Relaxed structures from a DFT study of Al on Hf's site next to interstitial H in HfO2 (P21/c)

They can include metastable forms and reference structures, such as a clean host or a free molecule. Learned potentials proposed many of the starting structures, and made any amorphous part.

A periodic cell (AlHHf47O96, charge +1, net moment 1 μB), relaxed in HSE06:
145
Lattice="-4.2489 10.3633 -5.2169 4.2489 10.3633 5.2169 11.0918 -5.1816 -5.2374" pbc="T T T"
Hf 7.737 5.399 -8.931
O 6.176 6.55 -7.951
O 6.65 3.848 -7.727
O 6.629 9.1 -7.72
O 8.464 0.842 -7.052
O 8.464 6.038 -7.035
O 3.375 6.067 -7.03
O 8.442 11.207 -7.036
Hf 5.084 4.965 -6.756
Hf 5.041 10.145 -6.745
Hf 7.311 2.366 -6.326
Hf 2.172 7.561 -6.308
Hf 7.299 7.57 -6.326
O 9.025 -1.746 -6.058
O 9.051 3.392 -6.052
O 3.92 3.46 -6.03
O -1.207 8.641 -6.019
O 9.015 8.632 -6.033
O 3.894 8.676 -6.022
O 10.839 -3.926 -5.352
O 10.807 1.251 -5.384
O 10.869 6.407 -5.36
O 5.742 11.608 -5.373
O 10.845 11.612 -5.355
O 5.759 1.264 -5.335
O 0.622 6.438 -5.336
O 5.733 6.442 -5.337
O 0.609 11.616 -5.325
O 6.235 3.932 -5.111
O 1.097 9.103 -5.09
O 6.214 9.089 -5.107
O 11.229 3.823 -4.984
Al 9.781 2.572 -4.509
O 8.078 6.825 -4.457
O 8.117 1.727 -4.448
O 2.937 6.901 -4.432
O -2.195 12.091 -4.413
O 2.934 12.067 -4.428
O 8.054 12.065 -4.416
Hf 9.766 -2.364 -4.156
Hf 4.648 2.804 -4.139
Hf -0.475 7.987 -4.125
Hf 4.635 8.002 -4.133
Hf 9.767 7.972 -4.149
Hf -0.485 13.179 -4.123
Hf 4.644 13.166 -4.135
Hf 9.774 13.165 -4.141
Hf 11.993 5.386 -3.763
Hf 6.894 0.254 -3.72
Hf 11.96 0.269 -3.721
Hf 1.759 5.4 -3.703
Hf 6.822 5.425 -3.735
Hf 1.737 10.582 -3.682
Hf 6.875 10.563 -3.7
Hf 11.983 10.569 -3.724
Hf 6.881 15.768 -3.685
O 8.599 -0.845 -3.431
O 8.678 4.081 -3.406
O 3.491 4.317 -3.416
O -1.639 9.498 -3.407
O 3.462 9.489 -3.406
O 8.578 9.455 -3.415
O 3.472 14.665 -3.417
O 8.593 14.676 -3.42
H 8.188 3.3 -3.109
O 10.478 1.677 -2.88
O 10.386 6.478 -2.753
O 5.303 1.344 -2.723
O 0.198 6.517 -2.729
O 5.319 6.512 -2.748
O 0.183 11.707 -2.719
O 5.312 11.694 -2.741
O 10.414 11.685 -2.741
O 5.309 16.888 -2.724
O 5.79 -1.319 -2.498
O 0.676 3.844 -2.508
O 5.821 3.853 -2.509
O 5.778 9.023 -2.499
O 10.895 9.006 -2.52
O 0.661 14.219 -2.499
O 5.785 14.211 -2.499
O 0.66 9.044 -2.447
O 11.084 4.003 -2.316
O 7.635 6.041 -1.868
O 2.495 0.874 -1.811
O 7.625 0.918 -1.839
O 12.684 6.006 -1.825
O 2.507 6.065 -1.817
O 2.505 11.245 -1.812
O 7.62 11.224 -1.814
O 2.502 16.42 -1.819
Hf 4.211 -0.216 -1.524
Hf -0.9 4.951 -1.547
Hf 4.21 4.963 -1.526
Hf 9.324 5.003 -1.456
Hf -0.927 10.123 -1.491
Hf 9.339 10.143 -1.537
Hf 4.215 10.15 -1.527
Hf -0.904 15.324 -1.53
Hf 4.218 15.327 -1.528
Hf 11.576 2.345 -1.076
Hf 1.319 2.378 -1.088
Hf 6.405 2.372 -1.066
Hf 1.322 7.559 -1.077
Hf 6.451 7.558 -1.091
Hf 11.552 7.556 -1.104
Hf 1.324 12.742 -1.097
Hf 6.446 12.737 -1.096
Hf 1.324 17.918 -1.089
O 13.282 3.447 -0.807
O 3.04 3.462 -0.809
O 8.14 3.482 -0.812
O 8.163 8.639 -0.807
O 3.022 8.666 -0.793
O 3.044 13.826 -0.812
O 4.884 6.44 -0.132
O 9.983 6.447 -0.112
O 4.879 11.619 -0.122
O 0.232 3.941 0.111
O 5.343 3.923 0.111
O 10.452 3.932 0.126
O 5.358 9.099 0.104
O 10.473 9.114 0.1
O 0.228 14.273 0.109
O 5.36 14.288 0.104
O 0.241 19.469 0.114
O 2.089 6.88 0.776
O 7.203 6.883 0.776
O 12.293 6.913 0.788
O 2.071 12.085 0.796
O 7.187 12.083 0.794
O 2.062 17.263 0.801
Hf 3.791 7.989 1.078
Hf 8.905 8.007 1.089
Hf 3.792 13.167 1.072
Hf 6.006 5.399 1.518
Hf 6.004 10.58 1.52
O 2.587 4.323 1.805
O 2.623 9.494 1.797
O 7.717 9.49 1.805
O 2.612 14.67 1.787
O 4.434 6.515 2.489
O 4.43 11.695 2.494
O 4.922 9.028 2.719
Hf 3.358 10.141 3.693

A periodic cell (AlHHf47O96, charge -2), relaxed in HSE06:
145
Lattice="-4.2489 10.3633 -5.2169 4.2489 10.3633 5.2169 11.0918 -5.1816 -5.2374" pbc="T T T"
Hf 7.725 5.551 -8.868
H 7.585 7.579 -8.488
O 5.924 6.425 -7.88
O 6.626 3.842 -7.719
O 6.437 9.219 -7.549
O 8.504 11.251 -7.058
O 8.481 0.868 -7.047
O 3.317 6.021 -7.004
O 8.437 6 -6.98
Al 4.911 10.18 -6.927
Hf 5.071 4.947 -6.718
Hf 7.247 7.62 -6.392
Hf 7.3 2.38 -6.334
Hf 2.273 7.611 -6.307
O 9.025 8.633 -6.064
O 9.045 -1.713 -5.992
O 3.886 3.429 -6.012
O 9.029 3.444 -6.045
O -1.222 8.671 -6.008
O 3.992 8.751 -6.042
O 5.734 1.254 -5.361
O 10.846 1.257 -5.358
O 10.871 6.436 -5.358
O 5.714 11.472 -5.418
O 0.67 11.623 -5.365
O 10.855 11.618 -5.355
O 10.865 -3.89 -5.334
O 5.729 6.414 -5.319
O 0.647 6.465 -5.345
O 6.215 3.907 -5.106
O 1.101 9.118 -5.105
O 6.375 8.938 -4.94
O -1.988 11.922 -4.587
O 8.091 6.853 -4.462
O 8.033 12.052 -4.455
O 8.039 1.73 -4.447
O 2.963 6.928 -4.446
O 2.938 12.084 -4.429
Hf 4.701 8.034 -4.165
Hf 9.747 7.969 -4.166
Hf 4.659 13.141 -4.153
Hf -0.449 13.172 -4.166
Hf 9.749 13.186 -4.153
Hf 4.649 2.796 -4.142
Hf 9.76 2.81 -4.143
Hf -0.476 8.015 -4.128
Hf 9.833 -2.365 -4.041
Hf 6.861 10.535 -3.753
Hf 6.891 0.215 -3.717
Hf 11.941 0.218 -3.673
Hf 1.77 5.432 -3.719
Hf 6.881 5.418 -3.726
Hf 11.987 5.399 -3.705
Hf 1.766 10.584 -3.703
Hf 11.977 10.572 -3.71
Hf 6.88 15.761 -3.7
O 8.561 -0.864 -3.418
O 3.478 4.317 -3.43
O 8.585 4.302 -3.417
O -1.661 9.498 -3.391
O 3.465 9.488 -3.394
O 8.623 9.489 -3.426
O 8.535 14.616 -3.394
O 3.482 14.658 -3.415
O 10.403 1.38 -2.763
O 5.305 11.684 -2.751
O 10.42 11.692 -2.751
O 5.318 1.327 -2.743
O 0.195 6.523 -2.732
O 5.323 6.527 -2.725
O 10.431 6.518 -2.74
O 0.197 11.707 -2.732
O 5.305 16.887 -2.743
O 5.779 -1.323 -2.5
O 5.784 3.841 -2.505
O 0.677 3.857 -2.494
O 10.905 3.865 -2.503
O 0.67 9.033 -2.494
O 5.765 9.043 -2.453
O 10.922 9.028 -2.5
O 0.683 14.219 -2.5
O 5.774 14.198 -2.501
O 2.534 0.907 -1.884
O 7.662 0.877 -1.844
O 2.52 6.083 -1.837
O 7.629 6.065 -1.828
O 12.745 6.067 -1.822
O 7.615 11.222 -1.835
O 2.508 11.254 -1.818
O 2.513 16.435 -1.815
Hf 4.22 -0.21 -1.532
Hf -0.895 4.955 -1.506
Hf 4.234 4.974 -1.544
Hf 9.344 4.967 -1.539
Hf -0.915 10.144 -1.525
Hf 4.209 10.14 -1.521
Hf 9.333 10.142 -1.547
Hf -0.896 15.317 -1.532
Hf 4.242 15.347 -1.529
Hf 11.495 2.312 -1.106
Hf 1.342 2.365 -1.092
Hf 6.48 2.35 -1.122
Hf 1.317 7.551 -1.085
Hf 6.437 7.553 -1.093
Hf 11.589 7.566 -1.072
Hf 1.331 12.744 -1.088
Hf 6.443 12.715 -1.114
Hf 1.319 17.928 -1.072
O 3.038 3.5 -0.814
O 8.165 3.469 -0.813
O 13.241 3.465 -0.812
O 8.152 8.645 -0.81
O 3.022 8.656 -0.78
O 3.043 13.848 -0.794
O 4.871 6.438 -0.117
O 10.002 6.428 -0.129
O 4.87 11.62 -0.124
O 0.26 3.944 0.14
O 5.363 3.93 0.101
O 10.461 3.893 0.104
O 0.238 9.108 0.12
O 5.338 9.094 0.128
O 10.461 9.099 0.102
O 0.239 14.286 0.11
O 5.354 14.3 0.112
O 0.216 19.502 0.133
O 2.06 6.88 0.799
O 7.193 6.886 0.784
O 12.311 6.895 0.808
O 2.085 12.077 0.796
O 7.184 12.058 0.776
O 2.075 17.256 0.8
Hf 3.77 7.98 1.096
Hf 8.906 7.985 1.077
Hf 3.794 13.182 1.086
Hf 6.019 5.391 1.52
Hf 6.002 10.576 1.512
O 2.589 4.275 1.811
O 2.609 9.485 1.827
O 7.712 9.467 1.805
O 2.605 14.661 1.821
O 4.447 6.513 2.49
O 4.445 11.698 2.498
O 4.914 9.03 2.738
Hf 3.348 10.136 3.728

A periodic cell (AlHHf47O96, charge -1, net moment 1 μB), relaxed in HSE06:
145
Lattice="-4.2489 10.3633 -5.2169 4.2489 10.3633 5.2169 11.0918 -5.1816 -5.2374" pbc="T T T"
Hf 7.742 5.392 -8.936
O 6.185 6.533 -7.961
O 6.655 3.849 -7.734
O 6.644 9.068 -7.738
O 8.465 0.86 -7.059
O 8.482 6.036 -7.06
O 8.454 11.247 -7.052
O 3.383 6.07 -7.035
Hf 5.08 10.172 -6.766
Hf 5.095 4.963 -6.749
Hf 7.303 2.378 -6.321
Hf 2.212 7.568 -6.294
Hf 7.32 7.561 -6.333
O 9.03 8.644 -6.059
O 9.014 -1.704 -6.029
O 9.043 3.392 -6.047
O 3.901 3.477 -6.021
O -1.205 8.645 -6.02
O 3.919 8.686 -6.019
O 10.851 -3.921 -5.355
O 10.796 1.257 -5.375
O 10.876 6.386 -5.352
O 5.725 6.463 -5.369
O 5.739 11.632 -5.378
O 10.85 11.617 -5.356
O 5.756 1.262 -5.34
O 0.63 6.442 -5.337
O 0.615 11.61 -5.329
O 6.216 3.945 -5.121
O 1.103 9.1 -5.092
O 6.257 9.116 -5.133
O 11.229 3.807 -5.011
Al 9.765 2.589 -4.464
O 8.152 6.814 -4.527
O 8.105 1.721 -4.447
O 2.953 6.886 -4.429
O -2.186 12.079 -4.413
O 2.933 12.067 -4.428
O 8.047 12.09 -4.446
Hf 9.772 -2.364 -4.154
Hf 9.77 7.974 -4.162
Hf 9.758 13.169 -4.158
Hf 4.66 2.819 -4.138
Hf -0.467 7.984 -4.131
Hf 4.709 7.982 -4.128
Hf -0.479 13.174 -4.115
Hf 4.642 13.166 -4.129
Hf 6.894 0.241 -3.719
Hf 11.949 0.266 -3.718
Hf 11.946 5.335 -3.696
Hf 1.767 5.402 -3.696
Hf 6.798 5.519 -3.693
Hf 1.759 10.573 -3.682
Hf 6.885 10.587 -3.725
Hf 11.977 10.574 -3.721
Hf 6.879 15.77 -3.687
O 8.591 -0.865 -3.427
O 8.649 4.073 -3.44
O 3.465 4.286 -3.399
O -1.636 9.482 -3.406
O 3.474 9.482 -3.403
O 8.588 9.471 -3.43
O 3.47 14.662 -3.405
O 8.591 14.673 -3.415
H 8.065 3.34 -3.205
O 10.428 1.514 -2.857
O 5.302 1.331 -2.732
O 0.185 6.518 -2.733
O 5.15 6.469 -2.672
O 10.393 6.52 -2.741
O 0.191 11.698 -2.716
O 5.318 11.704 -2.743
O 10.41 11.695 -2.747
O 5.313 16.886 -2.726
O 5.794 -1.327 -2.497
O 0.656 3.835 -2.501
O 5.806 3.831 -2.506
O 0.666 9.038 -2.455
O 10.904 9.03 -2.512
O 5.784 9.065 -2.499
O 0.664 14.217 -2.495
O 5.783 14.219 -2.48
O 11.02 4.034 -2.315
O 7.635 6.02 -1.866
O 2.505 0.867 -1.817
O 7.618 0.903 -1.838
O 2.461 6.024 -1.787
O 12.773 6.109 -1.847
O 2.517 11.249 -1.821
O 7.632 11.244 -1.831
O 2.51 16.431 -1.824
Hf 4.223 -0.22 -1.53
Hf -0.902 4.958 -1.541
Hf 4.212 4.957 -1.512
Hf 9.383 4.952 -1.488
Hf -0.919 10.11 -1.483
Hf 4.219 10.135 -1.532
Hf 9.338 10.143 -1.542
Hf -0.909 15.337 -1.54
Hf 4.222 15.329 -1.518
Hf 1.326 2.374 -1.091
Hf 6.415 2.37 -1.073
Hf 11.537 2.42 -1.146
Hf 6.451 7.54 -1.144
Hf 1.311 7.556 -1.07
Hf 11.564 7.555 -1.112
Hf 1.323 12.724 -1.081
Hf 6.444 12.737 -1.093
Hf 1.324 17.923 -1.09
O 3.035 3.44 -0.793
O 8.145 3.468 -0.811
O 13.289 3.467 -0.815
O 8.162 8.641 -0.822
O 3.015 8.66 -0.79
O 3.037 13.83 -0.805
O 4.879 6.436 -0.103
O 10.005 6.434 -0.12
O 4.882 11.618 -0.127
O 0.237 3.938 0.106
O 5.347 3.918 0.119
O 5.353 9.099 0.099
O 10.466 9.112 0.102
O 0.235 14.278 0.108
O 5.349 14.286 0.116
O 0.25 19.468 0.11
O 10.439 3.92 0.163
O 2.08 6.886 0.783
O 7.212 6.87 0.757
O 12.306 6.901 0.783
O 2.067 12.061 0.793
O 7.199 12.068 0.784
O 2.071 17.255 0.791
Hf 3.794 7.987 1.074
Hf 8.904 7.99 1.072
Hf 3.77 13.153 1.076
Hf 6.011 5.404 1.516
Hf 6.012 10.575 1.508
O 2.594 4.322 1.803
O 2.61 9.479 1.81
O 7.722 9.475 1.801
O 2.599 14.664 1.797
O 4.441 6.52 2.495
O 4.453 11.688 2.481
O 4.927 9.028 2.712
Hf 3.353 10.154 3.682

A periodic cell (AlHHf47O96), relaxed in HSE06:
145
Lattice="-4.2489 10.3633 -5.2169 4.2489 10.3633 5.2169 11.0918 -5.1816 -5.2374" pbc="T T T"
Hf 7.742 5.396 -8.931
O 6.179 6.535 -7.954
O 6.652 3.849 -7.728
O 6.643 9.068 -7.732
O 8.471 0.859 -7.063
O 8.454 11.249 -7.055
O 8.471 6.036 -7.034
O 3.381 6.071 -7.031
Hf 5.089 4.966 -6.757
Hf 5.081 10.183 -6.776
Hf 7.311 2.369 -6.331
Hf 2.193 7.57 -6.309
Hf 7.305 7.566 -6.331
O 9.018 -1.706 -6.031
O 9.045 3.391 -6.044
O 3.914 3.467 -6.026
O -1.205 8.647 -6.019
O 9.015 8.64 -6.036
O 3.908 8.689 -6.029
O 10.855 -3.918 -5.351
O 10.808 1.253 -5.387
O 5.741 11.635 -5.382
O 10.851 11.616 -5.36
O 5.759 1.266 -5.34
O 0.631 6.44 -5.338
O 5.739 6.45 -5.343
O 10.854 6.388 -5.34
O 0.612 11.616 -5.324
O 6.228 3.935 -5.114
O 1.101 9.104 -5.094
O 6.227 9.111 -5.122
O 11.235 3.802 -5.016
O 8.114 1.72 -4.451
Al 9.782 2.565 -4.485
O 8.08 6.837 -4.46
O 2.946 6.903 -4.433
O -2.182 12.085 -4.413
O 2.933 12.066 -4.429
O 8.047 12.088 -4.445
Hf 9.772 -2.363 -4.155
Hf 9.76 13.169 -4.159
Hf 4.652 2.806 -4.141
Hf -0.47 7.988 -4.131
Hf 4.646 8.016 -4.149
Hf 9.773 7.979 -4.146
Hf -0.477 13.18 -4.115
Hf 4.643 13.167 -4.131
Hf 6.897 0.246 -3.72
Hf 11.955 0.265 -3.721
Hf 11.943 5.332 -3.693
Hf 1.76 5.4 -3.706
Hf 6.833 5.433 -3.729
Hf 1.741 10.584 -3.682
Hf 6.888 10.591 -3.726
Hf 11.981 10.574 -3.725
Hf 6.879 15.77 -3.687
O 8.592 -0.86 -3.429
O 8.617 4.079 -3.434
O 3.486 4.311 -3.416
O -1.637 9.488 -3.402
O 3.463 9.488 -3.408
O 8.584 9.47 -3.423
O 3.469 14.662 -3.405
O 8.591 14.676 -3.415
H 8.112 3.295 -3.174
O 10.429 1.512 -2.867
O 5.315 6.513 -2.753
O 5.305 1.342 -2.727
O 0.2 6.519 -2.735
O 10.392 6.521 -2.737
O 0.185 11.703 -2.71
O 5.317 11.693 -2.746
O 10.413 11.691 -2.748
O 5.312 16.888 -2.725
O 5.793 -1.321 -2.5
O 0.672 3.845 -2.504
O 5.814 3.85 -2.509
O 0.666 9.043 -2.458
O 5.786 9.022 -2.51
O 10.901 9.028 -2.516
O 0.662 14.218 -2.493
O 5.781 14.214 -2.481
O 11.006 4.033 -2.318
O 7.649 6.045 -1.886
O 2.508 0.877 -1.816
O 7.623 0.914 -1.842
O 2.507 6.061 -1.82
O 12.769 6.105 -1.846
O 2.516 11.247 -1.821
O 7.626 11.238 -1.828
O 2.507 16.428 -1.822
Hf 4.219 -0.215 -1.528
Hf -0.898 4.953 -1.544
Hf 4.212 4.965 -1.528
Hf 9.385 4.963 -1.478
Hf -0.92 10.111 -1.481
Hf 4.225 10.144 -1.533
Hf 9.34 10.147 -1.541
Hf -0.915 15.333 -1.535
Hf 4.216 15.325 -1.519
Hf 1.327 2.379 -1.089
Hf 6.417 2.374 -1.066
Hf 11.539 2.423 -1.148
Hf 6.466 7.543 -1.107
Hf 1.32 7.563 -1.078
Hf 11.568 7.556 -1.11
Hf 1.32 12.721 -1.076
Hf 6.444 12.738 -1.095
Hf 1.324 17.924 -1.092
O 3.045 3.465 -0.804
O 8.143 3.477 -0.81
O 13.287 3.469 -0.813
O 8.165 8.644 -0.812
O 3.025 8.667 -0.796
O 3.034 13.826 -0.805
O 4.889 6.438 -0.136
O 10.005 6.439 -0.114
O 4.882 11.615 -0.127
O 0.241 3.938 0.106
O 5.346 3.923 0.114
O 5.36 9.098 0.099
O 10.469 9.117 0.101
O 0.227 14.273 0.113
O 5.35 14.283 0.112
O 0.25 19.472 0.115
O 10.439 3.923 0.164
O 2.09 6.877 0.768
O 7.209 6.877 0.768
O 12.306 6.903 0.786
O 2.063 12.057 0.793
O 7.195 12.076 0.788
O 2.072 17.258 0.791
Hf 3.791 7.991 1.075
Hf 8.912 7.999 1.08
Hf 3.768 13.15 1.075
Hf 6.01 5.398 1.52
Hf 6.01 10.576 1.515
O 2.59 4.315 1.811
O 2.607 9.473 1.812
O 7.723 9.482 1.803
O 2.604 14.662 1.795
O 4.44 6.519 2.483
O 4.452 11.694 2.486
O 4.927 9.032 2.712
Hf 3.353 10.156 3.687

A periodic cell (AlHHf47O96, charge -1, net moment 1 μB), relaxed in HSE06:
145
Lattice="-4.2489 10.3633 -5.2169 4.2489 10.3633 5.2169 11.0918 -5.1816 -5.2374" pbc="T T T"
Hf 7.72 5.393 -8.914
H 8.169 7.837 -8.286
O 6.133 6.526 -7.952
O 6.635 3.848 -7.739
O 6.472 9.158 -7.599
O 8.478 0.866 -7.052
O 3.377 6.068 -7.052
O 8.485 11.238 -7.055
O 8.442 5.996 -7.016
Al 4.926 10.205 -6.94
Hf 5.087 4.968 -6.752
Hf 7.298 2.375 -6.332
Hf 2.286 7.621 -6.321
Hf 7.264 7.617 -6.327
O 9.026 3.441 -6.056
O 4.003 8.761 -6.054
O 9.021 -1.718 -6.02
O 3.9 3.466 -6.033
O -1.213 8.649 -6.023
O 9.035 8.641 -6.044
O 10.844 1.239 -5.356
O 5.724 1.258 -5.359
O 10.865 6.432 -5.358
O 0.655 6.463 -5.352
O 5.707 11.455 -5.423
O 0.625 11.623 -5.35
O 10.848 11.611 -5.357
O 10.859 -3.935 -5.337
O 5.73 6.413 -5.348
O 6.218 3.914 -5.125
O 1.109 9.116 -5.118
O 6.374 8.938 -4.936
O 8.031 1.726 -4.455
O 2.967 6.921 -4.462
O 8.093 6.851 -4.452
O -2.135 12.044 -4.444
O 2.921 12.079 -4.433
O 8.012 12.063 -4.446
Hf 4.689 8.039 -4.166
Hf 9.758 7.976 -4.159
Hf 4.648 13.132 -4.158
Hf -0.432 13.18 -4.155
Hf 9.728 13.159 -4.168
Hf 9.727 -2.342 -4.09
Hf 4.65 2.808 -4.15
Hf 9.752 2.802 -4.149
Hf -0.455 7.986 -4.146
Hf 6.862 0.226 -3.718
Hf 11.93 0.214 -3.676
Hf 1.774 5.428 -3.722
Hf 6.874 5.409 -3.726
Hf 11.982 5.39 -3.714
Hf 6.851 10.533 -3.742
Hf 1.759 10.575 -3.7
Hf 11.979 10.573 -3.718
Hf 6.862 15.75 -3.712
O 8.551 -0.844 -3.423
O 3.475 4.318 -3.43
O 8.578 4.295 -3.424
O -1.644 9.486 -3.423
O 3.463 9.487 -3.395
O 8.616 9.493 -3.425
O 3.489 14.655 -3.421
O 8.575 14.665 -3.43
O 10.368 1.345 -2.755
O 10.416 11.696 -2.751
O 5.3 1.333 -2.739
O 0.193 6.512 -2.735
O 5.319 6.527 -2.737
O 10.423 6.51 -2.742
O 0.189 11.702 -2.732
O 5.301 11.692 -2.747
O 5.317 16.885 -2.742
O 5.779 -1.322 -2.511
O 5.781 3.84 -2.514
O 10.895 3.843 -2.513
O 0.671 3.853 -2.484
O 0.666 9.024 -2.504
O 5.761 9.046 -2.453
O 10.913 9.024 -2.511
O 0.677 14.211 -2.51
O 5.792 14.208 -2.504
O 7.648 0.878 -1.85
O 2.501 0.879 -1.819
O 2.515 6.076 -1.836
O 7.619 6.055 -1.826
O 12.729 6.054 -1.823
O 2.5 11.245 -1.816
O 7.613 11.23 -1.828
O 2.515 16.42 -1.821
Hf 4.215 -0.216 -1.532
Hf -0.904 4.957 -1.519
Hf 4.225 4.967 -1.544
Hf 9.33 4.954 -1.546
Hf -0.914 10.148 -1.529
Hf 4.207 10.142 -1.516
Hf 9.325 10.143 -1.548
Hf -0.896 15.323 -1.533
Hf 4.242 15.342 -1.531
Hf 6.467 2.345 -1.122
Hf 11.482 2.305 -1.111
Hf 1.312 2.37 -1.086
Hf 1.316 7.55 -1.084
Hf 6.433 7.552 -1.098
Hf 11.555 7.555 -1.101
Hf 1.33 12.741 -1.087
Hf 6.445 12.724 -1.109
Hf 1.324 17.914 -1.087
O 13.241 3.445 -0.825
O 3.035 3.476 -0.809
O 8.156 3.456 -0.819
O 3.023 8.649 -0.786
O 8.15 8.641 -0.813
O 3.047 13.838 -0.803
O 4.869 6.435 -0.122
O 9.989 6.419 -0.134
O 4.874 11.623 -0.122
O 5.361 3.929 0.097
O 10.454 3.883 0.099
O 0.231 9.1 0.114
O 5.336 9.1 0.131
O 10.458 9.099 0.094
O 0.248 14.284 0.106
O 5.354 14.3 0.112
O 0.223 19.455 0.122
O 0.23 3.903 0.168
O 2.05 6.883 0.803
O 7.189 6.891 0.787
O 12.283 6.906 0.793
O 2.078 12.076 0.797
O 7.18 12.077 0.789
O 2.078 17.25 0.79
Hf 3.769 7.976 1.091
Hf 8.901 7.986 1.074
Hf 3.79 13.176 1.082
Hf 6.023 5.39 1.513
Hf 5.998 10.578 1.52
O 2.599 4.299 1.803
O 2.606 9.486 1.814
O 7.714 9.483 1.801
O 2.606 14.664 1.812
O 4.449 6.508 2.488
O 4.436 11.699 2.495
O 4.91 9.025 2.733
Hf 3.336 10.129 3.713

A periodic cell (AlHHf47O96, charge -2), relaxed in HSE06:
145
Lattice="-4.2489 10.3633 -5.2169 4.2489 10.3633 5.2169 11.0918 -5.1816 -5.2374" pbc="T T T"
Hf 7.742 5.392 -8.938
O 6.188 6.533 -7.965
O 6.658 3.852 -7.737
O 6.645 9.065 -7.742
O 8.461 0.864 -7.059
O 8.488 6.042 -7.079
O 3.387 6.075 -7.041
O 8.456 11.243 -7.049
Hf 5.082 10.167 -6.759
Hf 5.101 4.961 -6.742
Hf 7.297 2.384 -6.314
Hf 2.232 7.571 -6.28
Hf 7.321 7.558 -6.326
O 9.038 8.641 -6.068
O 9.01 -1.701 -6.026
O 9.038 3.394 -6.046
O 3.888 3.491 -6.014
O -1.208 8.649 -6.018
O 3.931 8.688 -6.011
O 10.85 -3.922 -5.358
O 10.784 1.26 -5.364
O 10.891 6.387 -5.358
O 5.714 6.472 -5.389
O 5.737 11.633 -5.371
O 10.85 11.617 -5.356
O 5.752 1.257 -5.341
O 0.629 6.448 -5.337
O 0.615 11.607 -5.334
O 6.205 3.95 -5.126
O 1.102 9.1 -5.09
O 6.284 9.132 -5.149
O 11.224 3.812 -5.007
O 8.205 6.767 -4.572
O 8.097 1.713 -4.449
Al 9.748 2.605 -4.44
O 2.959 6.874 -4.427
O -2.186 12.072 -4.416
O 2.932 12.066 -4.428
O 8.049 12.095 -4.447
Hf 9.773 -2.363 -4.153
Hf 9.766 7.969 -4.167
Hf 9.759 13.171 -4.158
Hf 4.666 2.831 -4.137
Hf -0.465 7.985 -4.13
Hf 4.768 7.963 -4.095
Hf -0.478 13.169 -4.113
Hf 4.639 13.168 -4.125
Hf 6.888 0.235 -3.718
Hf 11.945 0.266 -3.715
Hf 11.952 5.337 -3.699
Hf 1.774 5.409 -3.688
Hf 6.773 5.612 -3.653
Hf 1.771 10.566 -3.68
Hf 6.88 10.589 -3.724
Hf 11.974 10.575 -3.718
Hf 6.878 15.773 -3.685
O 8.59 -0.868 -3.425
O 8.713 4.031 -3.435
O 3.444 4.26 -3.383
O -1.639 9.476 -3.406
O 3.47 9.48 -3.391
O 8.594 9.477 -3.442
O 3.468 14.658 -3.399
O 8.591 14.672 -3.415
H 8.023 3.385 -3.245
O 10.43 1.509 -2.846
O 5.3 1.326 -2.736
O 0.172 6.519 -2.733
O 10.399 6.518 -2.741
O 0.189 11.694 -2.719
O 5.318 11.727 -2.738
O 10.41 11.7 -2.748
O 5.314 16.888 -2.729
O 5.021 6.441 -2.639
O 5.794 -1.328 -2.494
O 0.642 3.826 -2.498
O 5.803 3.824 -2.505
O 0.66 9.036 -2.451
O 10.905 9.032 -2.509
O 5.769 9.138 -2.491
O 0.664 14.217 -2.493
O 5.787 14.233 -2.476
O 11.047 4.034 -2.307
O 2.505 0.863 -1.823
O 7.615 0.897 -1.836
O 2.42 5.995 -1.761
O 7.638 5.973 -1.848
O 12.78 6.115 -1.848
O 2.513 11.263 -1.822
O 7.64 11.257 -1.837
O 2.515 16.442 -1.832
Hf 4.227 -0.223 -1.534
Hf 4.208 4.946 -1.497
Hf 9.387 4.935 -1.493
Hf -0.904 4.962 -1.538
Hf -0.923 10.112 -1.481
Hf 4.206 10.134 -1.523
Hf 9.335 10.141 -1.545
Hf -0.904 15.335 -1.541
Hf 4.226 15.337 -1.518
Hf 6.442 7.543 -1.228
Hf 1.325 2.369 -1.094
Hf 6.415 2.369 -1.078
Hf 11.54 2.416 -1.142
Hf 1.301 7.551 -1.062
Hf 11.562 7.554 -1.113
Hf 1.323 12.729 -1.083
Hf 6.443 12.741 -1.093
Hf 1.324 17.923 -1.091
O 3.026 3.423 -0.78
O 8.149 3.456 -0.808
O 13.295 3.465 -0.817
O 8.163 8.639 -0.841
O 2.996 8.658 -0.783
O 3.034 13.843 -0.799
O 4.871 6.441 -0.091
O 10.012 6.428 -0.125
O 4.879 11.632 -0.127
O 0.235 3.938 0.107
O 5.349 3.913 0.126
O 5.338 9.11 0.095
O 10.464 9.106 0.101
O 0.236 14.279 0.111
O 5.347 14.293 0.119
O 0.252 19.468 0.107
O 10.441 3.917 0.166
O 7.226 6.85 0.736
O 2.073 6.89 0.795
O 12.31 6.9 0.781
O 2.072 12.065 0.794
O 7.204 12.06 0.776
O 2.072 17.252 0.787
Hf 3.801 7.982 1.066
Hf 8.888 7.978 1.059
Hf 3.773 13.159 1.078
Hf 6.018 5.417 1.502
Hf 6.012 10.574 1.499
O 2.595 4.322 1.801
O 2.616 9.483 1.808
O 7.719 9.468 1.797
O 2.594 14.666 1.801
O 4.442 6.52 2.498
O 4.454 11.682 2.476
O 4.93 9.024 2.71
Hf 3.355 10.152 3.676
